Relaxed surfaces of MnTi6SnO16 (Cmm2)

Miller indices refer to the conventional cell with roughly a = 6.5 Å, b = 6.5 Å, c = 12.0 Å. A slab's termination, or an adsorbate's site, needn't be the most stable one. Unless it was free, the lattice is the bulk crystal's, which may come from another functional.

A (100) slab with H added as an adsorbate (1 H, 6 Mn, 96 O, 6 Sn and 36 Ti atoms, net moment 1 μB), relaxed in r2SCAN+U with the first 48 atoms held:
145
Lattice="11.9605 0 0 0 13.0087 0 0 0 23.7898" pbc="T T F"
O 9.055 6.495 6.05
O 9.069 12.998 6.023
O 2.964 0.001 6.113
O 5.898 0 6.091
O 2.976 6.506 6.138
O 5.907 6.505 6.14
O 0.036 0 6.203
O 0.04 6.506 6.211
Ti 4.473 0 7.153
O 1.504 2.044 7.205
O 4.464 2.045 7.217
O 10.431 2.018 7.16
O 7.48 2.064 7.199
O 7.48 4.443 7.224
O 1.506 4.463 7.2
O 4.464 4.46 7.231
O 10.427 4.492 7.164
Ti 4.477 6.505 7.194
O 1.506 8.548 7.202
O 4.465 8.549 7.231
O 10.427 8.522 7.153
O 7.48 8.565 7.223
O 7.479 10.944 7.2
O 1.504 10.968 7.204
O 4.464 10.964 7.218
O 10.431 10.995 7.171
Ti 1.584 0.003 7.271
Mn 11.956 3.259 7.252
Ti 1.594 6.508 7.287
Ti 10.654 6.508 7.344
Mn 11.956 9.761 7.252
Sn 7.45 -0.001 7.365
Ti 10.66 0.004 7.357
Sn 7.454 6.504 7.423
Ti 2.927 3.253 7.53
Ti 5.911 3.253 7.498
Ti 9.015 3.251 7.516
Ti 2.928 9.757 7.531
Ti 5.912 9.756 7.499
Ti 9.015 9.756 7.516
O 2.95 0.001 8.676
O 5.89 0.001 8.706
O 9.01 0.003 8.685
O 11.953 0.003 8.734
O 2.941 6.506 8.706
O 9.027 6.507 8.725
O 11.957 6.507 8.729
O 5.885 6.505 8.753
O 5.893 3.254 9.326
O 9.035 3.256 9.331
O 5.894 9.756 9.326
O 9.035 9.753 9.331
O 2.941 3.261 9.366
O 11.949 3.258 9.376
O 2.941 9.752 9.366
O 11.948 9.755 9.376
Ti 2.927 0.008 10.644
Ti 5.906 0.004 10.646
Ti 9.006 0 10.645
Mn 11.941 0.004 10.643
O 1.424 1.273 10.635
O 4.429 1.317 10.64
O 7.463 1.253 10.644
O 10.498 1.271 10.641
Ti 1.362 3.229 10.635
Ti 10.593 3.243 10.643
Ti 4.37 3.276 10.649
Sn 7.467 3.253 10.645
Mn 11.949 6.506 10.595
Ti 4.37 9.746 10.65
Ti 1.362 9.792 10.632
Sn 7.468 9.759 10.647
Ti 10.592 9.767 10.646
O 1.424 11.741 10.638
O 4.431 11.694 10.643
O 10.5 11.741 10.644
O 7.463 11.759 10.646
O 1.412 5.236 10.665
O 4.435 5.182 10.674
O 10.519 5.235 10.667
O 7.466 5.254 10.67
Ti 2.903 6.511 10.715
Ti 5.928 6.51 10.695
Ti 9.021 6.505 10.712
O 1.412 7.775 10.664
O 4.434 7.828 10.671
O 7.465 7.757 10.667
O 10.521 7.776 10.665
O 2.935 3.247 11.919
O 11.956 3.23 11.893
O 2.935 9.764 11.918
O 11.959 9.776 11.891
O 5.89 3.244 11.96
O 9.037 3.25 11.951
O 5.888 9.761 11.957
O 9.037 9.754 11.952
O 11.95 6.511 12.529
O 2.937 0.005 12.609
O 5.881 0.011 12.578
O 9.009 0.001 12.615
O 11.948 0.012 12.558
O 2.951 6.507 12.63
O 5.901 6.51 12.621
O 9.007 6.51 12.631
Ti 2.929 3.255 13.755
Ti 5.916 3.259 13.789
Ti 9.024 3.266 13.766
Ti 2.931 9.761 13.755
Ti 5.92 9.76 13.786
Ti 9.026 9.768 13.771
Sn 7.443 0.007 13.927
Ti 10.645 0.003 13.929
Ti 1.575 0.003 14.022
Mn 11.955 3.251 14.011
Sn 7.457 6.513 14.017
Mn 11.959 9.762 14.005
O 7.462 10.954 14.041
Ti 4.466 0.004 14.133
O 1.511 2.048 14.097
O 4.452 2.048 14.068
O 10.437 2.03 14.114
O 7.47 2.07 14.083
O 7.459 4.438 14.065
O 1.49 4.483 14.05
O 4.456 4.466 14.075
O 10.463 4.475 14.074
Ti 1.56 6.508 14.11
O 1.495 8.534 14.055
O 10.456 8.547 14.085
O 4.453 8.551 14.077
O 7.459 8.584 14.076
O 1.511 10.97 14.091
O 4.455 10.97 14.064
O 10.453 10.99 14.068
Ti 4.47 6.511 14.154
Ti 10.439 6.514 14.2
O 0.016 0.007 15.091
O 0.027 6.509 15.135
O 2.958 0.005 15.174
O 5.891 0.007 15.204
O 2.962 6.505 15.217
O 5.869 6.506 15.243
O 9.04 6.504 15.274
O 9.036 12.953 15.25
H 9.008 0.491 16.039

A (100) slab (6 Mn, 96 O, 6 Sn and 36 Ti atoms, net moment 2 μB), relaxed in r2SCAN+U with the first 48 atoms held:
144
Lattice="11.9605 0 0 0 13.0087 0 0 0 23.7898" pbc="T T F"
O 9.055 6.495 6.05
O 9.069 12.998 6.023
O 2.964 0.001 6.113
O 5.898 0 6.091
O 2.976 6.506 6.138
O 5.907 6.505 6.14
O 0.036 0 6.203
O 0.04 6.506 6.211
Ti 4.473 0 7.153
O 1.504 2.044 7.205
O 4.464 2.045 7.217
O 10.431 2.018 7.16
O 7.48 2.064 7.199
O 7.48 4.443 7.224
O 1.506 4.463 7.2
O 4.464 4.46 7.231
O 10.427 4.492 7.164
Ti 4.477 6.505 7.194
O 1.506 8.548 7.202
O 4.465 8.549 7.231
O 10.427 8.522 7.153
O 7.48 8.565 7.223
O 7.479 10.944 7.2
O 1.504 10.968 7.204
O 4.464 10.964 7.218
O 10.431 10.995 7.171
Ti 1.584 0.003 7.271
Mn 11.956 3.259 7.252
Ti 1.594 6.508 7.287
Ti 10.654 6.508 7.344
Mn 11.956 9.761 7.252
Sn 7.45 -0.001 7.365
Ti 10.66 0.004 7.357
Sn 7.454 6.504 7.423
Ti 2.927 3.253 7.53
Ti 5.911 3.253 7.498
Ti 9.015 3.251 7.516
Ti 2.928 9.757 7.531
Ti 5.912 9.756 7.499
Ti 9.015 9.756 7.516
O 2.95 0.001 8.676
O 5.89 0.001 8.706
O 9.01 0.003 8.685
O 11.953 0.003 8.734
O 2.941 6.506 8.706
O 9.027 6.507 8.725
O 11.957 6.507 8.729
O 5.885 6.505 8.753
O 5.893 3.257 9.327
O 9.035 3.256 9.333
O 5.894 9.752 9.328
O 9.035 9.75 9.333
O 2.94 3.261 9.367
O 11.948 3.26 9.38
O 2.94 9.75 9.367
O 11.948 9.751 9.38
Ti 2.92 0.007 10.644
Ti 5.91 0.004 10.641
Ti 9.006 0 10.643
Mn 11.944 0.001 10.642
O 1.426 1.273 10.634
O 4.431 1.319 10.639
O 7.46 1.254 10.638
O 10.501 1.272 10.637
Ti 1.36 3.236 10.638
Ti 10.59 3.234 10.647
Ti 4.37 3.268 10.647
Sn 7.468 3.254 10.649
Mn 11.947 6.505 10.596
Ti 1.36 9.783 10.638
Ti 4.37 9.755 10.648
Ti 10.59 9.774 10.648
O 1.426 11.738 10.634
O 4.432 11.689 10.639
O 10.501 11.738 10.637
O 7.461 11.757 10.638
O 1.412 5.235 10.666
O 4.435 5.183 10.675
O 10.519 5.235 10.668
O 7.466 5.254 10.671
Ti 2.911 6.511 10.714
Ti 5.925 6.509 10.694
Ti 9.023 6.503 10.71
O 1.411 7.776 10.667
O 4.434 7.826 10.675
O 7.465 7.757 10.672
O 10.52 7.775 10.669
Sn 7.468 9.757 10.65
O 2.935 3.249 11.921
O 11.954 3.226 11.899
O 2.935 9.761 11.921
O 11.954 9.784 11.899
O 5.889 3.243 11.964
O 9.035 3.252 11.96
O 5.89 9.767 11.966
O 9.036 9.759 11.961
O 11.953 0.001 12.546
O 11.948 6.507 12.53
O 2.945 0.001 12.599
O 5.887 0.001 12.572
O 9.007 0.001 12.589
O 2.948 6.505 12.632
O 5.901 6.505 12.623
O 9.008 6.505 12.633
Ti 5.911 3.247 13.793
Ti 2.926 3.257 13.755
Ti 9.015 3.265 13.778
Ti 9.017 9.746 13.779
Ti 2.927 9.754 13.756
Ti 5.913 9.763 13.795
Sn 7.447 0.001 13.917
Ti 10.655 -0.001 13.929
Ti 1.581 -0.001 14.016
Mn 11.952 3.236 14.022
Sn 7.455 6.505 14.015
Mn 11.954 9.769 14.021
Ti 4.469 0.001 14.127
O 1.511 2.044 14.092
O 4.45 2.045 14.063
O 10.416 2.004 14.122
O 7.474 2.058 14.079
O 7.457 4.429 14.072
O 1.482 4.476 14.054
O 4.456 4.461 14.078
O 10.464 4.461 14.085
Ti 1.557 6.505 14.11
O 1.486 8.535 14.059
O 4.457 8.549 14.08
O 10.462 8.548 14.086
O 7.457 8.581 14.074
O 1.511 10.966 14.09
O 4.45 10.966 14.064
O 7.475 10.954 14.082
O 10.416 11.004 14.128
Ti 4.47 6.505 14.154
Ti 10.441 6.505 14.2
O 0.036 0.001 15.079
O 0.026 6.505 15.135
O 2.962 0.001 15.169
O 5.891 0.002 15.19
O 2.96 6.504 15.215
O 5.87 6.504 15.243
O 9.068 0.008 15.255
O 9.04 6.504 15.27
